Relaxed point defects in Al2AsP (Pmc21)

Each is one defect in a periodic cell, named by the atoms that it adds and removes. Nearby atoms may have rearranged, and its site needn't be the most stable one. Unless it was free, the lattice is the bulk crystal's, which may come from another functional.

One P vacancy (Al24As12P11, charge +3), relaxed in r2SCAN:
47
Lattice="3.9354 -6.8186 6.4668 3.9354 -6.8186 -6.4668 7.8709 6.8186 0" pbc="T T T"
As 3.947 -4.597 -4.065
As 7.832 -4.588 -4.061
P 9.904 -1.106 -4.078
P 5.912 -7.923 -4.036
Al 9.859 -5.719 -3.253
Al 11.862 -2.231 -3.266
Al 5.891 -5.742 -3.136
Al 3.439 -2.497 -3.083
Al 8.368 -2.494 -3.091
Al 9.848 1.063 -3.142
P 9.847 -5.623 -0.851
As 7.813 -9.105 -0.812
P 5.898 -5.678 -0.784
P 13.779 -5.689 -0.812
As 3.925 -2.259 -0.762
As 7.887 -2.254 -0.77
As 11.806 -2.253 -0.819
P 9.845 1.134 -0.789
P 5.914 1.161 -0.752
As 7.886 4.558 -0.825
Al 9.839 -7.91 -0.651
Al 7.867 -11.426 -0.056
Al 11.836 -4.574 -0.074
Al 5.879 -7.887 0.021
Al 13.809 -7.89 0.006
Al 3.934 -4.605 -0.001
Al 7.86 -4.607 -0.049
Al 5.902 -1.079 0.012
Al 3.906 2.229 -0.036
Al 7.909 2.258 -0.008
Al 1.947 -1.07 0.065
Al 9.87 -1.069 0.059
P 5.845 -7.909 2.401
As 3.929 -4.571 2.438
As 7.823 -4.593 2.4
As 11.86 -4.57 2.389
P 5.891 -1.143 2.415
P 9.825 -1.125 2.423
As 7.888 2.272 2.426
Al 3.904 -2.251 3.171
Al 7.877 -2.236 3.15
Al 11.769 -2.216 3.193
Al 5.867 -5.727 3.326
Al 9.835 1.084 3.28
Al 9.848 -5.209 3.456
As 7.936 -2.288 5.634
P 5.902 -5.688 5.682

One P vacancy (Al24As12P11, charge -3), loosely relaxed in r2SCAN:
47
Lattice="3.9354 -6.8186 6.4668 3.9354 -6.8186 -6.4668 7.8709 6.8186 0" pbc="T T T"
As 7.849 -4.372 -4.064
P 5.924 -7.869 -4.021
As 3.971 -4.343 -4.01
P 9.933 -1.079 -4.039
Al 9.803 -5.643 -3.254
Al 11.848 -2.206 -3.277
Al 4.032 -1.865 -3.25
Al 7.758 -1.9 -3.279
Al 5.914 -5.614 -3.201
Al 9.87 1.171 -3.247
P 9.844 -5.624 -0.905
P 5.896 1.05 -0.922
As 7.935 -8.999 -0.773
P 5.903 -5.669 -0.798
P 13.807 -5.673 -0.794
As 3.915 -2.26 -0.764
As 7.885 -2.272 -0.778
As 11.835 -2.259 -0.808
P 9.852 1.124 -0.826
As 7.868 4.53 -0.821
Al 3.995 2.231 -0.068
Al 7.817 2.165 -0.093
Al 7.898 -11.337 -0.011
Al 13.777 -7.917 0.041
Al 3.923 -4.575 -0.014
Al 7.895 -4.586 0.018
Al 11.8 -4.601 -0.018
Al 9.838 -1.101 0.042
Al 5.919 -7.894 0.067
Al 1.961 -1.083 0.053
Al 5.908 -1.078 0.071
Al 9.872 -7.715 0.293
P 5.78 -7.99 2.445
As 11.659 -4.775 2.427
P 9.806 -1.162 2.433
As 7.902 2.276 2.38
As 7.971 -4.745 2.459
As 3.922 -4.538 2.452
P 5.916 -1.109 2.45
Al 9.819 -6.849 2.836
Al 11.726 -2.38 3.164
Al 7.851 -2.343 3.192
Al 3.949 -2.18 3.228
Al 5.901 -5.752 3.253
Al 9.836 1.063 3.288
P 5.902 -5.678 5.665
As 7.834 -2.218 5.668

One P vacancy (Al24As12P11, charge +1), loosely relaxed in r2SCAN:
47
Lattice="3.9354 -6.8186 6.4668 3.9354 -6.8186 -6.4668 7.8709 6.8186 0" pbc="T T T"
As 7.875 -4.551 -4.057
As 3.975 -4.522 -4.07
P 9.871 -1.068 -4.066
P 5.912 -7.939 -4.047
Al 3.872 -2.215 -3.272
Al 7.974 -2.233 -3.261
Al 11.813 -2.24 -3.28
Al 5.91 -5.725 -3.193
Al 9.847 -5.736 -3.162
Al 9.862 1.137 -3.179
P 5.909 1.088 -0.851
As 7.87 -9.068 -0.763
P 5.897 -5.686 -0.814
P 9.84 -5.68 -0.762
P 13.785 -5.681 -0.836
As 11.799 -2.262 -0.825
As 3.961 -2.238 -0.826
As 7.852 -2.241 -0.819
P 9.852 1.141 -0.803
As 7.875 4.547 -0.814
Al 7.878 -11.413 -0.059
Al 3.944 2.2 -0.065
Al 7.865 2.216 -0.061
Al 5.879 -7.898 0.027
Al 13.799 -7.887 0.018
Al 3.944 -4.573 -0.046
Al 7.851 -4.582 -0.046
Al 11.832 -4.582 -0.048
Al 1.97 -1.086 0.022
Al 9.842 -1.078 0.026
Al 9.836 -7.894 0.081
Al 5.904 -1.08 0.08
P 5.865 -7.942 2.405
As 7.866 -4.587 2.417
As 11.802 -4.606 2.406
As 3.924 -4.526 2.421
P 9.818 -1.135 2.42
As 7.848 2.254 2.408
P 5.903 -1.133 2.454
Al 9.835 -5.844 3.211
Al 11.769 -2.263 3.203
Al 3.934 -2.209 3.221
Al 7.872 -2.238 3.226
Al 9.832 1.094 3.248
Al 5.875 -5.725 3.263
P 5.903 -5.694 5.645
As 7.875 -2.261 5.713

One P vacancy (Al24As12P11, charge -1), relaxed in r2SCAN:
47
Lattice="3.9354 -6.8186 6.4668 3.9354 -6.8186 -6.4668 7.8709 6.8186 0" pbc="T T T"
As 7.902 -4.542 -4.055
P 9.942 -1.047 -4.076
P 5.925 -7.898 -4.008
As 3.967 -4.294 -4.005
Al 7.778 -2.061 -3.701
Al 11.834 -2.235 -3.269
Al 5.87 -5.641 -3.21
Al 4.011 -1.76 -3.24
Al 9.861 1.192 -3.222
Al 9.843 -5.756 -3.12
As 7.832 -2.243 -1.028
P 5.908 1.051 -0.853
P 5.892 -5.689 -0.814
P 13.803 -5.677 -0.81
As 11.835 -2.292 -0.803
As 3.945 -2.246 -0.792
P 9.855 1.131 -0.822
As 7.922 4.525 -0.828
As 8.012 -9.005 -0.673
P 9.865 -5.806 -0.7
Al 7.878 -4.574 -0.104
Al 9.807 -1.116 -0.052
Al 3.977 2.171 -0.056
Al 7.855 2.19 -0.066
Al 7.889 -11.359 0
Al 13.856 -7.906 0.011
Al 3.933 -4.57 -0.029
Al 11.805 -4.628 0.003
Al 5.929 -7.904 0.06
Al 1.994 -1.084 0.057
Al 5.93 -1.124 0.06
Al 10.13 -8.021 0.423
P 5.77 -7.948 2.43
As 7.81 -4.571 2.376
As 3.873 -4.488 2.446
P 9.807 -1.155 2.373
P 5.924 -1.131 2.444
As 7.848 2.246 2.421
As 11.63 -4.764 2.46
Al 9.505 -6.19 3.233
Al 5.818 -5.714 3.249
Al 11.717 -2.353 3.17
Al 7.872 -2.263 3.183
Al 3.964 -2.165 3.288
Al 9.821 1.07 3.264
As 7.978 -2.314 5.619
P 5.896 -5.687 5.656

One P vacancy (Al24As12P11, charge -2, atomic moments summing to 0.3 μB), loosely relaxed in r2SCAN:
47
Lattice="3.9354 -6.8186 6.4668 3.9354 -6.8186 -6.4668 7.8709 6.8186 0" pbc="T T T"
As 7.875 -4.414 -4.062
P 9.945 -1.052 -4.057
P 5.923 -7.873 -4.019
As 3.977 -4.308 -4.013
Al 7.749 -1.899 -3.466
Al 11.842 -2.219 -3.276
Al 4.002 -1.811 -3.252
Al 9.819 -5.688 -3.19
Al 5.903 -5.613 -3.209
Al 9.882 1.191 -3.237
As 7.862 -2.263 -0.889
P 5.9 1.03 -0.913
P 5.9 -5.677 -0.807
P 9.851 -5.709 -0.805
P 13.806 -5.678 -0.804
As 3.925 -2.256 -0.779
As 11.832 -2.277 -0.809
P 9.857 1.124 -0.826
As 7.888 4.519 -0.825
As 7.96 -9.005 -0.735
Al 3.99 2.198 -0.069
Al 7.834 2.165 -0.092
Al 7.895 -11.348 -0.011
Al 13.814 -7.914 0.028
Al 3.929 -4.573 -0.023
Al 7.884 -4.579 -0.026
Al 11.807 -4.614 -0.01
Al 9.821 -1.112 0.001
Al 5.917 -7.898 0.058
Al 1.972 -1.087 0.052
Al 5.916 -1.111 0.072
Al 9.973 -7.856 0.349
P 5.76 -7.973 2.433
As 11.659 -4.769 2.441
As 7.925 -4.696 2.436
As 3.907 -4.516 2.446
P 9.799 -1.161 2.408
As 7.878 2.261 2.391
P 5.918 -1.122 2.451
Al 9.705 -6.581 3.082
Al 11.714 -2.368 3.167
Al 7.86 -2.319 3.19
Al 3.948 -2.174 3.25
Al 5.868 -5.74 3.252
Al 9.832 1.067 3.274
P 5.901 -5.685 5.66
As 7.892 -2.262 5.655

One P vacancy (Al24As12P11, charge -4, atomic moments summing to 0.3 μB), relaxed in r2SCAN:
47
Lattice="3.9354 -6.8186 6.4668 3.9354 -6.8186 -6.4668 7.8709 6.8186 0" pbc="T T T"
P 5.903 -7.924 -4.055
As 3.953 -4.408 -4.029
As 7.86 -4.419 -4.012
P 9.818 -1.119 -4.037
Al 7.432 -1.827 -3.5
Al 11.781 -2.202 -3.293
Al 9.861 1.131 -3.261
Al 5.904 -5.663 -3.24
Al 9.779 -5.717 -3.143
As 7.856 -2.26 -0.874
As 3.967 -2.235 -0.901
As 7.92 -9.054 -0.81
P 5.912 -5.69 -0.823
P 13.779 -5.696 -0.804
As 11.806 -2.274 -0.812
P 5.908 1.108 -0.821
P 9.849 1.132 -0.828
As 7.88 4.554 -0.823
P 9.834 -5.79 -0.747
Al 3.945 -4.544 -0.074
Al 7.847 2.206 -0.051
Al 7.876 -11.378 -0.021
Al 5.923 -7.918 0.047
Al 13.754 -7.932 0.049
Al 7.906 -4.577 -0.015
Al 11.767 -4.626 -0.007
Al 2.012 -1.101 0.011
Al 9.802 -1.107 0.019
Al 3.978 2.243 -0.014
Al 5.913 -1.094 0.066
Al 9.834 -7.984 0.62
P 5.918 -7.977 2.424
As 7.962 -4.657 2.45
As 3.939 -4.562 2.404
P 5.906 -1.128 2.449
P 9.829 -1.149 2.422
As 7.865 2.254 2.433
As 11.707 -4.647 2.452
Al 8.315 -8.621 2.917
Al 9.831 -6.387 3.19
Al 5.934 -5.755 3.238
Al 7.861 -2.308 3.211
Al 11.821 -2.283 3.15
Al 3.934 -2.225 3.212
Al 9.842 1.072 3.274
P 5.912 -5.683 5.649
As 7.819 -2.241 5.67

One As vacancy (Al24As11P12, charge +3), relaxed in r2SCAN:
47
Lattice="3.9354 -6.8186 6.4668 3.9354 -6.8186 -6.4668 7.8709 6.8186 0" pbc="T T T"
P 5.871 -7.984 -4.054
As 7.857 -4.538 -4.089
P 9.851 -1.175 -4.055
Al 9.84 -5.737 -3.189
Al 7.868 -2.252 -3.225
Al 11.796 -2.26 -3.219
Al 3.953 -1.723 -3.104
Al 6.304 -5.976 -3.023
Al 9.437 0.831 -3.011
As 7.882 -9.017 -0.815
P 5.917 -5.687 -0.761
P 9.841 -5.679 -0.815
P 13.743 -5.714 -0.818
As 3.947 -2.252 -0.778
As 7.873 -2.255 -0.795
As 11.802 -2.251 -0.787
P 5.914 1.131 -0.816
P 9.83 1.118 -0.752
As 7.874 4.55 -0.784
Al 7.877 -11.397 -0.732
Al 3.932 -4.59 -0.052
Al 11.8 -4.575 -0.072
Al 3.958 2.253 -0.084
Al 5.887 -7.925 0.041
Al 9.874 -7.884 0.017
Al 13.78 -7.923 0.026
Al 7.906 -4.567 -0.019
Al 1.945 -1.094 0.035
Al 7.848 2.241 -0.008
Al 5.932 -1.066 0.058
Al 9.837 -1.116 0.08
P 5.872 -7.959 2.412
P 9.89 -7.924 2.401
As 3.914 -4.572 2.436
As 7.887 -4.547 2.421
As 11.846 -4.517 2.389
P 9.84 -1.154 2.442
P 5.905 -1.124 2.425
As 7.851 2.263 2.431
Al 5.928 -5.722 3.23
Al 3.955 -2.225 3.169
Al 7.865 -2.226 3.204
Al 9.862 -5.688 3.274
Al 11.79 -2.222 3.253
Al 9.788 1.051 3.252
P 5.954 -5.716 5.632
As 7.878 -2.248 5.654

One As vacancy (Al24As11P12, charge -3), loosely relaxed in r2SCAN:
47
Lattice="3.9354 -6.8186 6.4668 3.9354 -6.8186 -6.4668 7.8709 6.8186 0" pbc="T T T"
P 5.899 -7.994 -4.072
As 7.661 -4.582 -4.024
P 9.871 -0.976 -4.02
Al 5.34 -5.746 -3.379
Al 3.667 -2.706 -3.448
Al 7.87 -2.186 -3.33
Al 11.768 -2.213 -3.313
Al 9.723 -5.721 -3.198
Al 10.574 1.499 -3.231
P 5.893 -5.678 -0.876
As 3.948 -2.277 -0.883
As 7.876 -9.115 -0.797
P 9.855 -5.679 -0.797
P 13.861 -5.639 -0.755
As 11.809 -2.254 -0.826
As 7.887 -2.242 -0.83
P 5.921 1.133 -0.813
P 9.875 1.16 -0.818
As 7.875 4.564 -0.829
Al 7.85 -4.593 -0.065
Al 5.918 -7.871 0.017
Al 3.957 -4.577 -0.011
Al 11.857 -4.585 -0.008
Al 2.011 -1.095 0.013
Al 5.882 -1.099 0.014
Al 9.85 -1.039 0.028
Al 3.928 2.222 -0.029
Al 7.91 2.224 -0.042
Al 9.813 -7.912 0.057
Al 13.804 -7.859 0.074
Al 7.981 -11.389 0.434
P 9.718 -8.063 2.437
P 5.867 -7.936 2.403
As 3.958 -4.556 2.445
As 7.918 -4.56 2.416
P 5.89 -1.134 2.423
P 9.83 -1.117 2.426
As 7.815 2.245 2.429
As 12 -4.627 2.452
Al 9.911 -5.8 3.24
Al 11.8 -2.265 3.155
Al 3.916 -2.233 3.218
Al 7.874 -2.223 3.203
Al 5.93 -5.75 3.29
Al 9.844 1.112 3.319
P 5.91 -5.678 5.657
As 7.891 -2.237 5.669

One As vacancy (Al24As11P12, charge +1), loosely relaxed in r2SCAN:
47
Lattice="3.9354 -6.8186 6.4668 3.9354 -6.8186 -6.4668 7.8709 6.8186 0" pbc="T T T"
As 7.831 -4.511 -4.052
P 9.889 -1.103 -4.058
P 5.891 -7.941 -4.042
Al 11.812 -2.256 -3.279
Al 3.933 -2.209 -3.273
Al 7.901 -2.184 -3.251
Al 5.856 -5.712 -3.212
Al 9.806 -5.741 -3.199
Al 9.947 1.13 -3.233
As 7.869 -9.072 -0.751
P 5.881 -5.669 -0.829
P 9.83 -5.691 -0.815
P 13.77 -5.694 -0.769
As 3.943 -2.292 -0.824
As 11.804 -2.265 -0.822
As 7.885 -2.246 -0.802
P 5.907 1.123 -0.807
P 9.88 1.145 -0.84
As 7.871 4.548 -0.826
Al 7.868 -4.579 -0.052
Al 7.888 2.222 -0.064
Al 7.867 -11.414 -0.047
Al 5.876 -7.893 0.024
Al 9.864 -7.901 0.029
Al 13.784 -7.925 0.031
Al 3.937 -4.594 0.011
Al 11.79 -4.582 -0.044
Al 1.964 -1.121 0.03
Al 5.907 -1.093 0.029
Al 9.855 -1.072 0.025
Al 3.953 2.249 -0.043
P 5.891 -7.96 2.414
P 9.85 -7.978 2.409
As 7.873 -4.572 2.423
As 11.85 -4.565 2.409
P 5.876 -1.139 2.423
P 9.831 -1.113 2.418
As 7.866 2.236 2.413
As 3.934 -4.563 2.458
Al 3.932 -2.236 3.231
Al 7.865 -2.23 3.173
Al 11.785 -2.234 3.184
Al 5.911 -5.732 3.303
Al 9.85 -5.75 3.283
Al 9.836 1.09 3.294
As 7.881 -2.255 5.633
P 5.913 -5.701 5.711

One As vacancy (Al24As11P12, charge -1), relaxed in r2SCAN:
47
Lattice="3.9354 -6.8186 6.4668 3.9354 -6.8186 -6.4668 7.8709 6.8186 0" pbc="T T T"
P 5.874 -8.017 -4.096
As 7.595 -4.631 -4.004
P 9.848 -1.231 -4.046
Al 7.838 -2.279 -3.29
Al 11.81 -2.333 -3.303
Al 5.356 -5.838 -3.188
Al 9.7 -5.742 -3.212
Al 10.366 0.949 -3.16
As 3.916 -2.313 -1.04
As 7.872 -8.938 -0.85
P 5.868 -5.634 -0.821
P 9.864 -5.626 -0.817
As 11.824 -2.255 -0.817
As 7.884 -2.24 -0.815
P 5.888 1.141 -0.8
P 9.872 1.12 -0.79
As 7.872 4.543 -0.821
P 13.892 -5.604 -0.679
Al 5.85 -1.121 -0.052
Al 5.877 -7.822 0.033
Al 9.872 -7.834 0.013
Al 7.861 -4.572 -0.048
Al 11.861 -4.574 0.007
Al 3.924 -4.55 -0.004
Al 1.987 -1.088 -0.033
Al 7.888 2.206 -0.036
Al 3.908 2.254 -0.001
Al 13.81 -7.875 0.051
Al 9.861 -1.079 0.059
Al 7.88 -11.087 0.341
P 5.893 -7.899 2.417
P 9.86 -7.925 2.386
As 7.915 -4.56 2.435
P 5.869 -1.142 2.37
As 7.842 2.152 2.445
As 12.079 -4.641 2.472
As 3.939 -4.538 2.453
P 9.87 -1.138 2.459
Al 7.868 -9.251 2.743
Al 11.854 -2.284 3.179
Al 3.914 -2.207 3.181
Al 7.867 -2.217 3.176
Al 5.911 -5.694 3.348
Al 9.949 -5.715 3.273
Al 9.878 1.085 3.365
As 7.891 -2.222 5.644
P 5.82 -5.599 5.767

One As vacancy (Al24As11P12, charge -2, atomic moments summing to 0.3 μB), relaxed in r2SCAN:
47
Lattice="3.9354 -6.8186 6.4668 3.9354 -6.8186 -6.4668 7.8709 6.8186 0" pbc="T T T"
P 5.879 -7.984 -4.076
As 7.61 -4.604 -4.016
P 9.851 -1.13 -4.029
Al 3.857 -2.573 -3.594
Al 5.281 -5.75 -3.318
Al 11.796 -2.278 -3.306
Al 7.843 -2.239 -3.31
Al 9.702 -5.726 -3.203
Al 10.413 1.123 -3.165
As 3.93 -2.289 -0.956
P 5.863 -5.65 -0.88
As 7.874 -9.04 -0.815
P 9.858 -5.648 -0.805
As 11.817 -2.256 -0.821
As 7.88 -2.239 -0.823
P 5.903 1.143 -0.807
P 9.865 1.132 -0.78
As 7.879 4.555 -0.822
P 13.89 -5.622 -0.708
Al 7.843 -4.582 -0.068
Al 9.839 -7.87 0.033
Al 5.899 -7.841 0.014
Al 3.939 -4.557 -0.006
Al 11.868 -4.581 -0.004
Al 2.003 -1.087 -0.003
Al 5.861 -1.106 -0.015
Al 3.915 2.244 -0.018
Al 7.89 2.219 -0.033
Al 13.808 -7.869 0.06
Al 9.853 -1.072 0.052
Al 7.968 -11.252 0.399
P 9.795 -7.972 2.41
P 5.903 -7.921 2.4
As 7.926 -4.553 2.416
As 3.952 -4.543 2.449
P 5.875 -1.132 2.401
P 9.857 -1.13 2.449
As 7.83 2.195 2.441
As 12.054 -4.623 2.463
Al 11.848 -2.263 3.17
Al 3.908 -2.214 3.204
Al 7.87 -2.216 3.188
Al 5.935 -5.726 3.307
Al 9.939 -5.747 3.257
Al 9.868 1.098 3.348
P 5.878 -5.644 5.693
As 7.889 -2.224 5.654

One As vacancy (Al24As11P12, charge -4, atomic moments summing to 0.3 μB), relaxed in r2SCAN:
47
Lattice="3.9354 -6.8186 6.4668 3.9354 -6.8186 -6.4668 7.8709 6.8186 0" pbc="T T T"
P 5.897 -7.914 -4.049
As 7.724 -4.587 -4.022
P 9.854 -1.018 -4.026
Al 3.802 -2.849 -3.509
Al 5.311 -5.56 -3.435
Al 10.506 1.46 -3.359
Al 7.879 -2.204 -3.341
Al 11.791 -2.187 -3.313
Al 9.761 -5.708 -3.207
P 5.881 -5.673 -0.885
As 3.942 -2.283 -0.895
As 7.871 -9.133 -0.783
P 9.847 -5.681 -0.801
As 7.883 -2.246 -0.83
As 11.814 -2.247 -0.821
P 5.917 1.133 -0.812
P 9.872 1.155 -0.846
As 7.88 4.568 -0.825
P 13.852 -5.638 -0.747
Al 7.831 -4.601 -0.065
Al 5.931 -7.86 0.034
Al 3.948 -4.578 -0.016
Al 11.844 -4.586 -0.009
Al 2.021 -1.083 0.033
Al 5.869 -1.107 0.012
Al 9.846 -1.033 0.024
Al 3.919 2.214 -0.022
Al 7.917 2.218 -0.048
Al 9.807 -7.916 0.06
Al 13.796 -7.862 0.07
Al 7.94 -11.395 0.599
P 5.924 -7.983 2.422
P 9.75 -8.036 2.438
As 7.891 -4.573 2.419
As 11.933 -4.617 2.448
P 5.894 -1.131 2.424
P 9.838 -1.118 2.428
As 7.847 2.26 2.429
As 3.956 -4.557 2.45
Al 9.894 -5.789 3.234
Al 11.824 -2.263 3.152
Al 3.894 -2.215 3.227
Al 7.875 -2.233 3.196
Al 5.915 -5.786 3.31
Al 9.85 1.107 3.335
P 5.879 -5.666 5.684
As 7.886 -2.245 5.662

One Al vacancy (Al23As12P12, charge -3), relaxed in r2SCAN:
47
Lattice="3.9354 -6.8186 6.4668 3.9354 -6.8186 -6.4668 7.8709 6.8186 0" pbc="T T T"
P 5.925 -7.958 -4.055
As 3.935 -4.561 -4.024
As 7.86 -4.561 -4.048
P 9.839 -1.126 -4.044
Al 11.825 -2.232 -3.283
Al 9.845 -5.741 -3.207
Al 3.913 -2.216 -3.163
Al 7.873 -2.23 -3.245
Al 5.908 -5.762 -3.109
Al 9.827 1.087 -3.105
As 7.868 -9.074 -0.792
P 9.865 -5.676 -0.812
P 13.774 -5.687 -0.796
P 5.858 -5.647 -0.792
As 3.946 -2.435 -0.754
As 7.862 -2.283 -0.786
As 11.811 -2.223 -0.811
P 5.894 1.144 -0.803
P 9.876 1.175 -0.79
As 7.893 4.566 -0.81
Al 7.812 -4.653 -0.089
Al 7.923 2.182 -0.089
Al 7.881 -11.401 -0.014
Al 9.83 -7.895 0.043
Al 13.789 -7.907 0.036
Al 5.924 -7.804 0.014
Al 11.818 -4.557 -0.043
Al 2.081 -1.123 -0.002
Al 5.809 -1.118 -0.021
Al 9.806 -0.997 -0.013
Al 3.922 2.223 -0.046
As 3.934 -4.57 2.27
P 9.834 -7.95 2.432
P 5.904 -7.924 2.422
As 7.846 -4.573 2.407
As 11.803 -4.551 2.419
P 5.874 -1.14 2.409
P 9.831 -1.1 2.409
As 7.884 2.247 2.408
Al 3.926 -2.345 3.197
Al 7.865 -2.226 3.156
Al 11.804 -2.205 3.185
Al 5.803 -5.683 3.277
Al 9.823 -5.721 3.278
Al 9.929 1.145 3.264
As 7.869 -2.253 5.64
P 5.898 -5.696 5.674

One Al vacancy (Al23As12P12, charge -2, atomic moments summing to 0.5 μB), relaxed in r2SCAN:
47
Lattice="3.9354 -6.8186 6.4668 3.9354 -6.8186 -6.4668 7.8709 6.8186 0" pbc="T T T"
P 5.919 -7.964 -4.028
As 3.938 -4.605 -4.039
As 7.867 -4.567 -4.041
P 9.831 -1.12 -4.049
Al 3.91 -2.266 -3.265
Al 11.807 -2.227 -3.275
Al 9.85 -5.738 -3.195
Al 7.88 -2.236 -3.247
Al 5.925 -5.76 -3.098
Al 9.809 1.094 -3.132
As 7.866 -9.072 -0.781
P 9.881 -5.687 -0.805
P 13.774 -5.682 -0.812
P 5.86 -5.609 -0.782
As 3.921 -2.313 -0.807
As 7.916 -2.282 -0.785
As 11.821 -2.209 -0.809
P 5.868 1.085 -0.799
P 9.855 1.215 -0.812
As 7.852 4.544 -0.818
Al 7.845 -4.661 -0.079
Al 7.885 2.176 -0.073
Al 7.877 -11.409 -0.027
Al 9.839 -7.91 0.041
Al 13.771 -7.9 0.033
Al 5.926 -7.788 0.015
Al 11.824 -4.548 -0.047
Al 5.902 -1.158 0.047
Al 9.852 -0.971 0.006
Al 3.915 2.203 -0.035
Al 1.975 -1.125 0.051
As 3.936 -4.544 2.252
P 9.837 -7.963 2.436
P 5.902 -7.925 2.424
As 7.862 -4.572 2.411
As 11.792 -4.547 2.412
P 5.888 -1.147 2.439
P 9.834 -1.09 2.41
As 7.876 2.257 2.408
Al 3.93 -2.337 3.217
Al 7.88 -2.233 3.171
Al 11.796 -2.205 3.178
Al 9.921 1.158 3.25
Al 5.815 -5.674 3.254
Al 9.825 -5.735 3.278
As 7.871 -2.275 5.648
P 5.895 -5.715 5.654

One interstitial P atom (Al24As12P13, charge +1), loosely relaxed in r2SCAN:
49
Lattice="3.9354 -6.8186 6.4668 3.9354 -6.8186 -6.4668 7.8709 6.8186 0" pbc="T T T"
P 5.933 -8.011 -4.076
As 3.881 -4.514 -4.105
P 9.903 -1.128 -4.018
As 7.857 -4.582 -3.858
Al 5.755 -5.802 -3.336
Al 3.976 -2.221 -3.267
Al 7.929 -2.164 -3.251
Al 11.847 -2.247 -3.211
Al 9.88 -5.758 -3.106
Al 9.862 1.085 -3.148
P 5.412 -5.8 -1.029
Al 7.238 -4.403 -0.914
As 7.927 -9.047 -0.819
P 13.834 -5.72 -0.798
As 3.948 -2.251 -0.81
As 11.904 -2.26 -0.753
As 7.88 -2.121 -0.812
P 9.724 1.086 -0.77
As 7.905 4.523 -0.785
P 10.118 -5.78 -0.693
P 5.88 1.112 -0.675
Al 7.876 -11.379 -0.073
Al 3.734 -4.549 -0.019
Al 1.977 -1.096 0.024
Al 7.829 2.216 0.044
Al 9.955 -8.004 0.078
Al 13.837 -7.926 0.063
Al 6.018 -7.819 0.071
Al 11.972 -4.551 0.072
Al 5.885 -1.085 0.116
Al 9.935 -1.119 0.095
Al 3.929 2.199 0.055
P 8.267 -5.784 0.545
P 5.943 -7.936 2.446
As 3.977 -4.562 2.424
P 9.899 -7.969 2.458
As 8.017 -4.608 2.545
As 11.838 -4.564 2.501
P 5.947 -1.148 2.485
P 9.907 -1.122 2.46
As 7.892 2.247 2.497
Al 3.97 -2.242 3.209
Al 7.95 -2.205 3.193
Al 11.86 -2.235 3.237
Al 5.941 -5.742 3.3
Al 9.883 1.091 3.3
Al 9.946 -5.792 3.425
P 5.916 -5.678 5.693
As 7.965 -2.344 5.668

One interstitial P atom (Al24As12P13, charge +3), loosely relaxed in r2SCAN:
49
Lattice="3.9354 -6.8186 6.4668 3.9354 -6.8186 -6.4668 7.8709 6.8186 0" pbc="T T T"
P 5.839 -3.249 -5.239
As 7.832 -4.479 -4.057
P 5.92 -7.93 -3.986
As 3.995 -4.481 -4.046
P 9.903 -1.069 -4.017
Al 9.91 -5.713 -3.187
Al 11.837 -2.2 -3.215
Al 3.841 -2.142 -3.153
Al 7.98 -2.15 -3.18
Al 5.92 -5.762 -3.098
Al 9.754 1.082 -3.11
P 13.7 -5.686 -0.813
P 5.911 -5.637 -0.75
P 9.823 -5.528 -0.83
As 7.888 -2.195 -0.765
As 11.833 -2.191 -0.776
P 5.956 1.141 -0.818
P 9.867 1.183 -0.771
As 7.867 4.608 -0.781
As 7.865 -9.036 -0.733
As 3.944 -2.21 -0.743
Al 7.766 -11.44 -0.094
Al 9.854 -7.712 -0.076
Al 3.998 2.221 -0.097
Al 3.947 -4.538 0.014
Al 7.843 -4.508 -0.011
Al 11.815 -4.499 -0.033
Al 7.9 2.29 -0.03
Al 13.789 -7.87 0.082
Al 5.885 -7.833 0.123
Al 1.957 -1.06 0.103
Al 5.915 -1.053 0.074
Al 9.866 -1.038 0.078
P 9.851 -8.025 2.373
As 7.839 -4.541 2.441
As 11.826 -4.518 2.421
As 7.864 2.317 2.421
P 5.86 -7.899 2.486
As 3.914 -4.531 2.467
P 5.889 -1.093 2.453
P 9.83 -1.101 2.453
Al 3.953 -2.221 3.219
Al 7.865 -2.199 3.196
Al 11.774 -2.187 3.249
Al 5.87 -5.682 3.325
Al 9.838 -5.591 3.296
Al 9.81 1.107 3.277
P 5.889 -5.649 5.722
As 7.873 -2.221 5.691

One interstitial P atom (Al24As12P13, charge -1), loosely relaxed in r2SCAN:
49
Lattice="3.9354 -6.8186 6.4668 3.9354 -6.8186 -6.4668 7.8709 6.8186 0" pbc="T T T"
P 5.681 -2.242 -4.302
P 5.963 -7.891 -4.043
As 3.826 -4.682 -4.02
As 7.968 -4.605 -4.019
P 9.963 -1.228 -4.014
Al 7.909 -2.241 -3.305
Al 11.927 -2.215 -3.253
Al 9.906 -5.756 -3.199
Al 5.919 -5.667 -3.207
Al 3.704 -2.349 -3.21
Al 9.746 0.975 -3.196
As 7.867 -9.023 -0.854
P 9.848 -5.688 -0.83
P 13.769 -5.668 -0.779
P 5.899 -5.639 -0.82
As 3.905 -2.214 -0.782
As 7.871 -2.232 -0.85
As 11.827 -2.236 -0.8
P 9.83 1.146 -0.812
P 5.91 1.193 -0.766
As 7.887 4.616 -0.794
Al 7.894 -4.565 -0.079
Al 7.852 -11.335 -0.007
Al 5.915 -7.86 0.027
Al 3.927 -4.558 -0.043
Al 11.788 -4.574 -0.001
Al 5.918 -1.055 0.002
Al 9.844 -1.066 0.024
Al 3.938 2.294 0.013
Al 7.894 2.277 -0.02
Al 9.887 -7.919 0.08
Al 13.773 -7.882 0.091
Al 1.958 -1.015 0.065
P 10.799 -7.154 2.197
P 5.895 -7.823 2.422
As 3.948 -4.528 2.422
As 7.886 -4.515 2.39
As 11.908 -4.336 2.448
P 5.948 -1.135 2.392
P 9.85 -1.082 2.411
As 7.924 2.281 2.435
Al 3.96 -2.192 3.173
Al 7.905 -2.208 3.172
Al 11.84 -2.067 3.223
Al 5.935 -5.639 3.303
Al 9.86 1.111 3.3
Al 9.912 -5.424 3.354
As 7.91 -2.237 5.615
P 5.906 -5.614 5.685
